Relaxed structures from a DFT study of these cases:
- the reaction Ti(acac)* + Hacac(g) → Ti(acac)2* + H* (on O) at a top Ti atom (originally bonded to 5 O) on bare anatase TiO2(101)
- a top Ti atom (originally bonded to 5 O) carrying 1 acac (the surface has 1 H on its O atoms) on bare anatase TiO2(101)
- a top Ti atom (originally bonded to 5 O) carrying 2 acac (the surface has 2 H on its O atoms) on bare anatase TiO2(101)

They can include metastable forms and reference structures, such as a clean host or a free molecule. Learned potentials proposed many of the starting structures, and made any amorphous part.

A slab (C10H16O132Ti64), relaxed in r2SCAN+rVV10 with the first 48 atoms held:
222
Lattice="12.7285 0 0 -3.7716 12.1569 0 0 0 32.5" pbc="T T F"
O 11.499 0.903 6
O 6.255 2.423 6
O 1.01 3.942 6
O 8.494 5.462 6
O 3.249 6.982 6
O -1.995 8.501 6
O 5.488 10.021 6
O 0.244 11.54 6
O 8.688 0.63 6.66
O 3.443 2.15 6.66
O 10.927 3.67 6.66
O 5.682 5.189 6.66
O 0.438 6.709 6.66
O 7.922 8.229 6.66
O 2.677 9.748 6.66
O -2.568 11.268 6.66
Ti 2.732 0.33 6.878
Ti 10.216 1.849 6.878
Ti 4.971 3.369 6.878
Ti -0.273 4.889 6.878
Ti 7.211 6.408 6.878
Ti 1.966 7.928 6.878
Ti 9.45 9.448 6.878
Ti 4.205 10.967 6.878
Ti 12.449 0.203 7.408
O 1.151 1.494 7.402
Ti 7.205 1.722 7.408
O 8.635 3.014 7.402
Ti 1.96 3.242 7.408
O 3.39 4.533 7.402
Ti 9.444 4.762 7.408
O -1.854 6.053 7.402
Ti 4.199 6.281 7.408
O 5.63 7.573 7.402
Ti -1.045 7.801 7.408
O 0.385 9.092 7.402
Ti 6.439 9.32 7.408
O 7.869 10.612 7.402
Ti 1.194 10.84 7.408
O 2.624 12.132 7.402
O 10.98 1.286 8.378
O 5.735 2.806 8.378
O 0.491 4.326 8.378
O 7.974 5.845 8.378
O 2.73 7.365 8.378
O -2.515 8.884 8.378
O 4.969 10.404 8.378
O -0.276 11.924 8.378
O 2.299 2.99 9.447
O 9.789 4.508 9.441
O 4.539 6.033 9.45
O 6.777 9.07 9.448
O -3.71 12.111 9.447
O 7.551 1.463 9.463
O -0.694 7.548 9.462
O 1.545 10.584 9.47
Ti 11.383 0.986 10.32
Ti 6.15 2.486 10.319
Ti 0.898 4.029 10.32
Ti 8.373 5.55 10.319
Ti 3.123 7.079 10.305
Ti -2.086 8.581 10.315
Ti 5.359 10.117 10.305
Ti 0.163 11.6 10.313
O 4.703 1.218 10.382
O -0.547 2.746 10.377
O 6.936 4.261 10.378
O 1.693 5.788 10.383
O 9.179 7.305 10.377
O 3.933 8.824 10.39
O -1.305 10.34 10.381
O 6.168 11.863 10.384
O 2.372 0.594 10.923
O 9.857 2.112 10.937
O 4.61 3.63 10.913
O -0.63 5.153 10.94
O 6.854 6.67 10.927
O 1.611 8.191 10.949
O 9.093 9.714 10.91
Ti 8.436 0.821 11.037
Ti 3.185 2.326 10.981
Ti 10.668 3.861 10.974
Ti 5.428 5.36 10.976
Ti 0.186 6.892 11.037
Ti 7.684 8.42 10.971
O 3.851 11.229 10.954
Ti -2.814 11.46 10.981
Ti 2.433 9.929 11.082
O 12.232 0.355 11.844
O 1.753 3.406 11.844
O 9.233 4.915 11.831
O 3.976 6.446 11.845
O 6.22 9.485 11.842
O 6.99 1.875 11.854
O -1.256 7.959 11.852
O 0.98 10.995 11.862
O 3.522 2.103 12.944
O 11.001 3.611 12.943
O 5.733 5.128 12.94
O 7.999 8.197 12.938
O -2.503 11.202 12.942
O 8.771 0.572 13
O 0.528 6.656 12.994
O 2.756 9.689 13.011
Ti 4.276 6.236 13.743
Ti 6.51 9.265 13.738
Ti 12.565 0.111 13.797
Ti 7.343 1.592 13.821
Ti 2.085 3.161 13.796
Ti 9.565 4.67 13.797
Ti -0.882 7.703 13.808
Ti 1.366 10.71 13.814
O 5.904 0.329 13.873
O 0.652 1.863 13.864
O 8.138 3.369 13.858
O 2.897 4.907 13.905
O 10.383 6.419 13.854
O 5.114 7.955 13.886
O -0.1 9.451 13.878
O 7.368 10.974 13.906
O 8.051 5.787 14.349
O 11.063 1.228 14.431
O 5.813 2.745 14.427
O 0.569 4.266 14.409
Ti 6.628 4.472 14.424
Ti 8.884 7.535 14.421
O -2.435 8.823 14.428
O -0.205 11.868 14.386
Ti 4.37 1.442 14.459
Ti -0.872 2.986 14.454
O 2.812 7.3 14.498
O 5.056 10.351 14.471
Ti -1.621 10.587 14.456
Ti 1.381 6.002 14.615
Ti 5.865 12.1 14.612
Ti 3.648 9.04 14.733
O 2.965 2.501 15.338
O 10.43 4.031 15.337
O 5.226 5.594 15.318
O 7.402 8.544 15.317
O -3.041 11.627 15.332
O 8.168 0.981 15.386
O -0.069 7.075 15.373
O 2.17 10.122 15.412
O 4.751 1.142 16.407
O -0.498 2.741 16.402
O 7.037 4.284 16.387
O 9.183 7.203 16.403
O -1.231 10.319 16.404
O 1.673 5.694 16.508
O 3.989 8.833 16.55
O 6.235 11.88 16.509
Ti 5.376 5.437 17.184
Ti 7.613 8.418 17.18
Ti 3.295 2.295 17.342
Ti -2.737 11.383 17.339
Ti 8.542 0.686 17.416
O 1.89 0.961 17.396
O 9.322 2.523 17.377
Ti 10.784 3.768 17.378
O 4.113 4.026 17.377
O -1.204 5.545 17.379
Ti 0.309 6.832 17.381
O 1.067 8.571 17.401
Ti 2.56 9.803 17.396
O 8.567 10.08 17.372
O 3.341 11.585 17.497
O 6.41 7.002 17.603
Ti 7.799 3.627 17.818
O 3.949 6.484 17.793
Ti 10.03 6.668 17.842
O 6.199 9.469 17.832
Ti 5.505 0.6 17.911
Ti 0.306 2.136 17.866
Ti -0.492 9.755 17.909
O 12.31 0.357 18.027
O 7.036 1.863 18.109
O 1.795 3.339 18.068
O -1.248 7.92 18.118
Ti 7.042 11.238 18.146
O 9.244 4.902 18.176
Ti 2.522 5.186 18.181
O 1.013 10.962 18.165
Ti 4.838 8.191 18.547
O 4.279 1.629 18.791
O 11.73 3.07 18.779
O 6.358 4.486 18.838
O -1.825 10.645 18.783
O 9.449 0.091 18.873
O 1.156 6.184 18.858
O 8.778 7.808 18.859
O 3.317 9.067 18.916
H 5.738 3.877 19.264
H 9.134 8.606 19.275
O 3.172 4.8 19.967
O 4.881 6.824 20.039
O 7.655 10.79 19.961
O 5.604 9.191 20.168
H 7.444 6.837 20.497
H 3.281 2.375 21.029
C 3.742 4.438 21.049
C 5.479 6.194 20.954
H 11.751 1.044 21.109
C 7.3 11.206 21.124
C 5.276 9.815 21.21
H 3.18 10.062 21.186
C 6.842 6.631 21.384
C 4.866 5.077 21.565
H -3.527 12.031 21.595
C 11.919 0.138 21.702
C 3.167 3.223 21.71
H 3.692 8.522 21.825
C 3.93 9.586 21.823
C 6.175 10.74 21.79
H 2.097 3.377 21.864
H 6.77 7.57 21.94
H 7.328 5.883 22.007
H 5.344 4.642 22.432
H 11.684 0.345 22.744
H 3.65 3 22.659
H 5.919 11.185 22.741
H 3.866 9.999 22.827

A slab (C10H16O132Ti64), relaxed in r2SCAN+rVV10 with the first 48 atoms held:
222
Lattice="12.7285 0 0 -3.7716 12.1569 0 0 0 32.5" pbc="T T F"
O 11.499 0.903 6
O 6.255 2.423 6
O 1.01 3.942 6
O 8.494 5.462 6
O 3.249 6.982 6
O -1.995 8.501 6
O 5.488 10.021 6
O 0.244 11.54 6
O 8.688 0.63 6.66
O 3.443 2.15 6.66
O 10.927 3.67 6.66
O 5.682 5.189 6.66
O 0.438 6.709 6.66
O 7.922 8.229 6.66
O 2.677 9.748 6.66
O -2.568 11.268 6.66
Ti 2.732 0.33 6.878
Ti 10.216 1.849 6.878
Ti 4.971 3.369 6.878
Ti -0.273 4.889 6.878
Ti 7.211 6.408 6.878
Ti 1.966 7.928 6.878
Ti 9.45 9.448 6.878
Ti 4.205 10.967 6.878
Ti 12.449 0.203 7.408
O 1.151 1.494 7.402
Ti 7.205 1.722 7.408
O 8.635 3.014 7.402
Ti 1.96 3.242 7.408
O 3.39 4.533 7.402
Ti 9.444 4.762 7.408
O -1.854 6.053 7.402
Ti 4.199 6.281 7.408
O 5.63 7.573 7.402
Ti -1.045 7.801 7.408
O 0.385 9.092 7.402
Ti 6.439 9.32 7.408
O 7.869 10.612 7.402
Ti 1.194 10.84 7.408
O 2.624 12.132 7.402
O 10.98 1.286 8.378
O 5.735 2.806 8.378
O 0.491 4.326 8.378
O 7.974 5.845 8.378
O 2.73 7.365 8.378
O -2.515 8.884 8.378
O 4.969 10.404 8.378
O -0.276 11.924 8.378
O 2.299 2.992 9.446
O 9.789 4.509 9.444
O 4.538 6.033 9.448
O -3.709 12.114 9.447
O 7.552 1.462 9.462
O -0.695 7.547 9.464
O 6.775 9.072 9.452
O 1.544 10.581 9.472
Ti 11.386 0.988 10.319
Ti 6.143 2.494 10.306
Ti 0.895 4.032 10.318
Ti 8.378 5.556 10.319
Ti 3.118 7.078 10.303
Ti -2.087 8.58 10.317
Ti 5.364 10.104 10.318
Ti 0.163 11.599 10.313
O 4.706 1.219 10.382
O -0.549 2.747 10.377
O 6.937 4.261 10.376
O 1.69 5.788 10.384
O 9.179 7.307 10.382
O 3.93 8.822 10.39
O -1.304 10.341 10.382
O 6.166 11.864 10.38
O 2.373 0.596 10.919
O 9.857 2.112 10.943
O 4.612 3.63 10.909
O -0.632 5.153 10.942
O 6.853 6.672 10.924
O 9.092 9.717 10.911
Ti 8.445 0.81 11.022
Ti 3.183 2.327 10.979
Ti 10.665 3.861 10.98
Ti 5.432 5.365 10.971
Ti 0.181 6.894 11.043
O 1.61 8.188 10.958
Ti 7.678 8.428 10.984
O 3.848 11.228 10.956
Ti -2.814 11.46 10.98
Ti 2.434 9.928 11.083
O 12.228 0.352 11.843
O 6.995 1.878 11.85
O 1.749 3.405 11.841
O 9.232 4.918 11.833
O 3.976 6.442 11.841
O -1.253 7.965 11.854
O 6.216 9.488 11.852
O 0.983 10.999 11.864
O 3.52 2.107 12.939
O 10.998 3.616 12.95
O 5.737 5.131 12.935
O 7.992 8.199 12.935
O -2.499 11.214 12.94
O 8.767 0.559 13.003
O 0.516 6.65 13.004
O 2.759 9.69 13.017
Ti 4.263 6.229 13.734
Ti 12.57 0.118 13.793
Ti 7.321 1.616 13.763
Ti 2.076 3.166 13.792
Ti 9.572 4.688 13.801
Ti -0.884 7.703 13.82
Ti 6.52 9.234 13.788
Ti 1.367 10.713 13.814
O 5.905 0.337 13.872
O 0.646 1.865 13.865
O 8.137 3.374 13.86
O 2.886 4.909 13.899
O 10.39 6.422 13.856
O 5.104 7.953 13.888
O -0.095 9.457 13.877
O 7.358 10.979 13.915
O 11.057 1.232 14.418
O 5.813 2.75 14.418
O 0.565 4.265 14.427
Ti 6.632 4.485 14.421
O 8.051 5.793 14.352
Ti 8.876 7.553 14.434
O -2.436 8.834 14.403
O -0.204 11.873 14.388
Ti 4.364 1.448 14.455
Ti -0.88 2.991 14.468
O 2.801 7.297 14.482
O 5.06 10.341 14.531
Ti -1.619 10.587 14.454
Ti 1.369 6.01 14.627
Ti 5.884 12.086 14.591
Ti 3.64 9.032 14.739
O 2.957 2.505 15.326
O 10.432 4.053 15.344
O 5.207 5.58 15.307
O 7.413 8.532 15.316
O -3.046 11.62 15.329
O 8.158 1.004 15.371
O -0.063 7.099 15.393
O 2.172 10.131 15.415
O 4.737 1.161 16.404
O -0.535 2.715 16.407
O 7.024 4.302 16.401
O 9.212 7.236 16.377
O -1.23 10.302 16.399
O 1.67 5.703 16.516
O 6.23 11.964 16.543
O 3.924 8.757 16.562
Ti 8.442 0.769 17.248
Ti 5.377 5.414 17.168
Ti 3.268 2.292 17.334
Ti 7.669 8.327 17.275
Ti -2.721 11.407 17.335
O 1.876 0.959 17.357
O 9.28 2.551 17.36
Ti 10.779 3.819 17.388
O 4.083 4.022 17.364
O -1.179 5.536 17.433
Ti 0.3 6.812 17.423
Ti 2.559 9.834 17.396
O 8.532 10.106 17.367
O 3.308 11.649 17.394
O 1.113 8.57 17.497
O 6.344 6.994 17.57
Ti 7.8 3.668 17.845
O 3.954 6.459 17.824
O 6.18 9.483 17.774
Ti 5.475 0.618 17.915
Ti 0.259 2.12 17.877
Ti 9.969 6.756 17.903
Ti -0.491 9.75 17.911
O 1.76 3.325 18.048
O 12.323 0.336 18.067
O 7.023 1.873 18.127
O -1.226 7.94 18.122
Ti 7.068 11.126 18.074
O 9.236 4.902 18.183
Ti 2.52 5.143 18.16
O 1.019 10.979 18.17
Ti 4.78 8.151 18.514
O 8.695 7.709 18.741
O 4.237 1.631 18.786
O 11.708 3.072 18.788
O 6.309 4.489 18.849
O -1.8 10.684 18.776
O 9.354 0.098 18.881
O 1.171 6.15 18.885
O 3.522 9.38 18.913
H 5.653 3.912 19.266
H 5.161 11.946 19.687
O 7.433 10.795 19.948
O 3.154 4.678 19.967
O 6.081 8.517 20.018
O 4.041 7.125 20.144
H 6.926 6.072 20.387
H -2.807 11.281 20.83
C 6.914 8.13 20.885
C 8.054 10.314 20.96
C 2.668 4.893 21.137
H 0.979 3.634 21.158
C 3.379 7.245 21.205
H 2.596 9.206 21.178
C 6.938 6.691 21.286
C 7.81 9.046 21.472
H 2.476 2.832 21.618
C 9.105 11.197 21.553
H 12.467 0.04 21.704
C 1.903 3.754 21.734
C 2.778 6.109 21.796
H 6.028 6.45 21.844
C 3.22 8.595 21.834
H 7.808 6.455 21.895
H 4.19 9.093 21.886
H 8.432 8.703 22.286
H -3.237 10.804 22.492
H 1.653 3.918 22.78
H 2.294 6.22 22.757
H 2.768 8.535 22.821

A slab (C10H16O132Ti64), relaxed in r2SCAN+rVV10 with the first 48 atoms held:
222
Lattice="12.7285 0 0 -3.7716 12.1569 0 0 0 32.5" pbc="T T F"
O 11.499 0.903 6
O 6.255 2.423 6
O 1.01 3.942 6
O 8.494 5.462 6
O 3.249 6.982 6
O -1.995 8.501 6
O 5.488 10.021 6
O 0.244 11.54 6
O 8.688 0.63 6.66
O 3.443 2.15 6.66
O 10.927 3.67 6.66
O 5.682 5.189 6.66
O 0.438 6.709 6.66
O 7.922 8.229 6.66
O 2.677 9.748 6.66
O -2.568 11.268 6.66
Ti 2.732 0.33 6.878
Ti 10.216 1.849 6.878
Ti 4.971 3.369 6.878
Ti -0.273 4.889 6.878
Ti 7.211 6.408 6.878
Ti 1.966 7.928 6.878
Ti 9.45 9.448 6.878
Ti 4.205 10.967 6.878
Ti 12.449 0.203 7.408
O 1.151 1.494 7.402
Ti 7.205 1.722 7.408
O 8.635 3.014 7.402
Ti 1.96 3.242 7.408
O 3.39 4.533 7.402
Ti 9.444 4.762 7.408
O -1.854 6.053 7.402
Ti 4.199 6.281 7.408
O 5.63 7.573 7.402
Ti -1.045 7.801 7.408
O 0.385 9.092 7.402
Ti 6.439 9.32 7.408
O 7.869 10.612 7.402
Ti 1.194 10.84 7.408
O 2.624 12.132 7.402
O 10.98 1.286 8.378
O 5.735 2.806 8.378
O 0.491 4.326 8.378
O 7.974 5.845 8.378
O 2.73 7.365 8.378
O -2.515 8.884 8.378
O 4.969 10.404 8.378
O -0.276 11.924 8.378
O 2.298 2.989 9.445
O 9.791 4.511 9.446
O 4.534 6.032 9.45
O 6.776 9.074 9.444
O -3.71 12.112 9.444
O 7.55 1.462 9.465
O -0.693 7.545 9.459
O 1.55 10.584 9.47
Ti 11.378 0.99 10.317
Ti 6.151 2.491 10.32
Ti 0.892 4.031 10.318
Ti 8.373 5.547 10.319
Ti 3.128 7.074 10.318
Ti -2.094 8.578 10.314
Ti 5.368 10.116 10.316
Ti 0.146 11.611 10.31
O 4.703 1.216 10.385
O -0.552 2.751 10.376
O 6.931 4.263 10.375
O 1.691 5.788 10.381
O 9.181 7.302 10.379
O 3.93 8.829 10.384
O -1.303 10.338 10.381
O 6.165 11.867 10.383
O 2.375 0.591 10.915
O 9.855 2.114 10.94
O 4.607 3.63 10.916
O 6.849 6.672 10.915
O 1.611 8.195 10.947
O 9.093 9.713 10.907
Ti 8.434 0.824 11.042
Ti 3.185 2.334 10.978
Ti 10.665 3.863 10.986
O -0.629 5.155 10.955
Ti 5.421 5.369 10.975
Ti 0.189 6.895 11.028
Ti 7.673 8.419 10.971
Ti 2.435 9.929 11.047
O 3.85 11.227 10.971
Ti -2.821 11.457 10.977
O 12.232 0.358 11.837
O 1.753 3.404 11.838
O 9.22 4.909 11.835
O -1.25 7.957 11.848
O 6.221 9.484 11.841
O 6.989 1.88 11.855
O 3.978 6.456 11.85
O 0.986 10.987 11.86
O 3.51 2.094 12.944
O 5.738 5.133 12.931
O 7.991 8.186 12.922
O -2.5 11.212 12.935
O 8.769 0.581 13.004
O 10.989 3.609 12.951
O 0.556 6.682 12.997
O 2.755 9.663 13.037
Ti 12.563 0.121 13.792
Ti 7.343 1.598 13.825
Ti 2.077 3.163 13.791
Ti 9.559 4.667 13.806
Ti 4.299 6.213 13.787
O 10.383 6.413 13.838
Ti -0.902 7.702 13.8
Ti 6.547 9.256 13.773
Ti 1.328 10.733 13.781
O 5.89 0.331 13.866
O 0.649 1.871 13.86
O 8.138 3.362 13.882
O 2.88 4.925 13.877
O 5.095 7.97 13.885
O -0.104 9.456 13.883
O 7.364 10.981 13.896
O 11.06 1.233 14.43
O 5.802 2.748 14.405
O 0.559 4.271 14.39
Ti 6.608 4.484 14.425
O 8.046 5.782 14.366
Ti 8.869 7.535 14.421
O -2.441 8.828 14.389
O -0.208 11.868 14.404
Ti 4.367 1.458 14.462
Ti -0.879 2.991 14.471
O 5.06 10.354 14.481
Ti -1.638 10.587 14.455
Ti 1.365 6 14.601
Ti 5.864 12.106 14.619
O 2.852 7.278 14.653
Ti 3.659 9.065 14.669
O 2.968 2.528 15.334
O 10.429 4.042 15.347
O 5.223 5.57 15.311
O 7.426 8.541 15.297
O -3.046 11.642 15.318
O 8.142 0.959 15.391
O -0.093 7.06 15.365
O 2.159 10.145 15.406
O 4.758 1.181 16.418
O -0.498 2.742 16.405
O 6.967 4.256 16.398
O 9.222 7.237 16.37
O -1.279 10.299 16.402
O 1.601 5.626 16.507
O 6.24 11.905 16.506
O 3.991 8.939 16.601
H 3.523 6.869 16.704
Ti 3.287 2.287 17.347
Ti 5.512 5.3 17.291
Ti 7.752 8.399 17.253
O 1.003 8.593 17.309
Ti 2.444 9.879 17.285
Ti -2.73 11.403 17.342
Ti 8.547 0.729 17.421
O 1.875 0.996 17.353
O 9.311 2.508 17.389
Ti 10.742 3.789 17.392
O 4.063 4.066 17.4
O -1.189 5.532 17.436
Ti 0.228 6.823 17.363
O 8.586 10.104 17.351
O 6.242 7.102 17.519
O 3.823 6.562 17.579
O 3.321 11.567 17.56
O 6.255 9.508 17.77
Ti 5.5 0.622 17.932
Ti 0.262 2.142 17.883
Ti 7.729 3.655 17.902
Ti 9.946 6.715 17.905
Ti -0.54 9.74 17.911
O 12.312 0.361 18.06
O 7.019 1.852 18.133
O 1.769 3.332 18.14
O -1.259 7.928 18.145
O 0.979 10.967 18.143
Ti 7.044 11.266 18.14
O 9.248 4.877 18.157
Ti 2.429 5.123 18.162
Ti 4.921 8.295 18.352
O 6.431 4.606 18.749
O 8.666 7.681 18.732
O 4.226 1.597 18.795
O 11.699 3.063 18.793
O 1.206 6.308 18.843
O -1.808 10.72 18.781
O 9.451 0.115 18.865
O 3.047 8.854 18.909
H 2.465 8.089 19.053
O 4.924 6.927 19.818
O 3.222 4.93 19.909
O 5.333 9.427 19.971
O 7.572 10.786 19.977
H 7.527 6.859 20.42
C 5.513 6.389 20.807
H 3.533 2.491 20.925
C 3.854 4.574 20.956
C 5.057 9.934 21.093
H 2.945 10.089 21.139
C 7.2 11.155 21.142
H 11.851 0.902 21.327
C 6.827 6.927 21.258
C 4.952 5.273 21.448
H 6.753 7.99 21.495
C 3.37 3.323 21.617
H 3.558 8.565 21.732
C 3.739 9.642 21.74
C 6 10.76 21.734
H 2.294 3.399 21.789
H -3.579 11.73 21.756
C 8.126 12.096 21.846
H 7.216 6.382 22.115
H 5.461 4.873 22.313
H 3.884 3.128 22.555
H 5.762 11.148 22.715
H 3.693 10.026 22.756
H 11.634 0.086 22.892

A slab (C10H16O132Ti64), relaxed in r2SCAN+rVV10 with the first 48 atoms held:
222
Lattice="12.7285 0 0 -3.7716 12.1569 0 0 0 32.5" pbc="T T F"
O 11.499 0.903 6
O 6.255 2.423 6
O 1.01 3.942 6
O 8.494 5.462 6
O 3.249 6.982 6
O -1.995 8.501 6
O 5.488 10.021 6
O 0.244 11.54 6
O 8.688 0.63 6.66
O 3.443 2.15 6.66
O 10.927 3.67 6.66
O 5.682 5.189 6.66
O 0.438 6.709 6.66
O 7.922 8.229 6.66
O 2.677 9.748 6.66
O -2.568 11.268 6.66
Ti 2.732 0.33 6.878
Ti 10.216 1.849 6.878
Ti 4.971 3.369 6.878
Ti -0.273 4.889 6.878
Ti 7.211 6.408 6.878
Ti 1.966 7.928 6.878
Ti 9.45 9.448 6.878
Ti 4.205 10.967 6.878
Ti 12.449 0.203 7.408
O 1.151 1.494 7.402
Ti 7.205 1.722 7.408
O 8.635 3.014 7.402
Ti 1.96 3.242 7.408
O 3.39 4.533 7.402
Ti 9.444 4.762 7.408
O -1.854 6.053 7.402
Ti 4.199 6.281 7.408
O 5.63 7.573 7.402
Ti -1.045 7.801 7.408
O 0.385 9.092 7.402
Ti 6.439 9.32 7.408
O 7.869 10.612 7.402
Ti 1.194 10.84 7.408
O 2.624 12.132 7.402
O 10.98 1.286 8.378
O 5.735 2.806 8.378
O 0.491 4.326 8.378
O 7.974 5.845 8.378
O 2.73 7.365 8.378
O -2.515 8.884 8.378
O 4.969 10.404 8.378
O -0.276 11.924 8.378
O 7.548 1.468 9.45
O 2.303 2.989 9.442
O 9.787 4.511 9.451
O 4.542 6.032 9.452
O -0.704 7.542 9.456
O 6.783 9.071 9.451
O 1.54 10.587 9.453
O -3.705 12.104 9.456
Ti 11.398 0.975 10.316
Ti 6.144 2.509 10.321
Ti 0.888 4.024 10.319
Ti 8.381 5.551 10.323
Ti 3.133 7.068 10.319
Ti -2.107 8.587 10.316
Ti 5.374 10.108 10.324
Ti 0.134 11.621 10.32
O 4.703 1.224 10.378
O -0.547 2.742 10.382
O 6.935 4.27 10.378
O 1.691 5.782 10.38
O 9.18 7.306 10.384
O 3.931 8.824 10.38
O -1.308 10.339 10.382
O 6.172 11.863 10.382
O 2.376 0.592 10.924
O 9.856 2.113 10.924
O 4.613 3.634 10.927
O -0.631 5.148 10.94
O 6.852 6.676 10.933
O 1.605 8.19 10.925
O 9.095 9.711 10.933
O 3.848 11.23 10.944
Ti 8.433 0.825 10.99
Ti 3.189 2.338 10.971
Ti 10.661 3.853 10.99
Ti 5.425 5.381 10.99
Ti 0.186 6.891 10.998
Ti 7.663 8.424 10.99
Ti 2.422 9.936 10.999
Ti -2.814 11.452 11.019
O 12.244 0.354 11.848
O 7.004 1.891 11.843
O 1.754 3.392 11.835
O 9.232 4.921 11.846
O 3.981 6.441 11.848
O 6.227 9.476 11.846
O 0.982 10.994 11.849
O -1.245 7.967 11.853
O 3.522 2.081 12.938
O 8.773 0.585 12.961
O 10.987 3.602 12.957
O 5.755 5.136 12.955
O 0.527 6.652 12.969
O 8.004 8.181 12.957
O 2.739 9.659 12.961
O -2.472 11.204 12.978
Ti 12.603 0.087 13.8
O 5.902 0.35 13.838
Ti 7.338 1.634 13.811
Ti 2.076 3.128 13.788
Ti 9.577 4.681 13.813
Ti 4.315 6.187 13.804
Ti -0.913 7.723 13.784
Ti 6.573 9.24 13.818
Ti 1.334 10.747 13.806
O 0.659 1.846 13.868
O 8.147 3.384 13.882
O 2.895 4.886 13.873
O 10.386 6.427 13.866
O 5.131 7.939 13.873
O -0.085 9.448 13.915
O 7.379 10.978 13.87
O 11.063 1.226 14.419
O 5.818 2.753 14.406
O 0.562 4.248 14.365
O 8.058 5.795 14.412
O -2.419 8.828 14.424
O 5.058 10.35 14.414
O -0.181 11.859 14.44
Ti 4.385 1.463 14.453
Ti -0.881 2.968 14.477
Ti 6.623 4.505 14.475
Ti 1.379 5.98 14.5
O 2.815 7.282 14.481
Ti 8.86 7.553 14.478
Ti 3.634 9.045 14.492
Ti 5.855 12.107 14.487
Ti -1.607 10.573 14.577
O 2.968 2.492 15.331
O 5.199 5.559 15.346
O 2.253 10.175 15.345
O 8.195 0.972 15.356
O 10.466 4.049 15.356
O -0.046 7.046 15.355
O 7.453 8.602 15.353
O -3.047 11.628 15.353
O 4.797 1.187 16.408
O -0.468 2.701 16.422
O 6.996 4.224 16.405
O 9.253 7.257 16.415
O 3.975 8.816 16.438
O 6.266 11.841 16.435
O 1.643 5.579 16.45
O -1.255 10.289 16.499
H 4.213 7.967 16.855
O 1.04 8.652 17.231
O 1.866 0.978 17.344
Ti 3.302 2.216 17.342
Ti 0.292 6.915 17.28
O 6.483 7.005 17.348
Ti 2.541 9.871 17.328
Ti 8.571 0.764 17.398
O 9.345 2.505 17.381
Ti 10.792 3.791 17.398
O 4.045 4.009 17.365
Ti 5.542 5.451 17.353
Ti 7.763 8.298 17.393
O 8.582 10.117 17.387
Ti -2.68 11.336 17.364
O -1.084 5.519 17.474
O 3.379 11.587 17.459
Ti 5.562 0.62 17.908
Ti 0.284 2.118 17.919
Ti 7.736 3.684 17.91
Ti 2.535 5.024 17.925
Ti 10.034 6.683 17.897
Ti 7.078 11.34 17.939
O 3.965 6.428 17.976
O 9.3 4.874 18.134
O -1.19 7.905 18.074
Ti -0.429 9.758 18.145
O 1.067 10.987 18.126
O 12.337 0.336 18.201
O 7.067 1.845 18.151
O 1.803 3.294 18.223
O 6.463 9.514 18.372
H 5.554 9.279 18.608
O 9.521 0.083 18.815
O 4.255 1.543 18.781
O 11.722 3.062 18.806
O 6.452 4.638 18.776
O 1.499 6.498 18.751
O 8.78 7.633 18.812
O -1.784 10.773 18.843
O 3.189 9.006 18.854
Ti 3.11 7.35 19.512
O 0.092 9.144 20.034
O 3.154 5.218 20.101
O 4.859 7.346 20.396
H -2.573 8.741 20.407
H 3.858 2.592 20.552
H 7.483 7.024 20.71
C 3.898 4.66 20.985
C -0.538 8.751 21.057
C 5.489 6.54 21.166
O 2.21 7.705 21.156
C -1.976 9.13 21.237
H -2.074 10.215 21.186
C 3.553 3.262 21.364
H 2.47 3.165 21.463
C 4.997 5.297 21.567
C 6.837 7.007 21.596
H 6.775 8.034 21.959
C 1.349 7.454 22.07
C 0.059 7.954 22.064
H -2.374 8.758 22.179
H 4.05 2.953 22.281
H 5.592 4.724 22.263
H 7.277 6.361 22.352
H 1.967 5.561 22.787
H -0.568 7.687 22.903
C 1.814 6.567 23.184
H 2.782 6.914 23.548
H 1.099 6.522 24.002
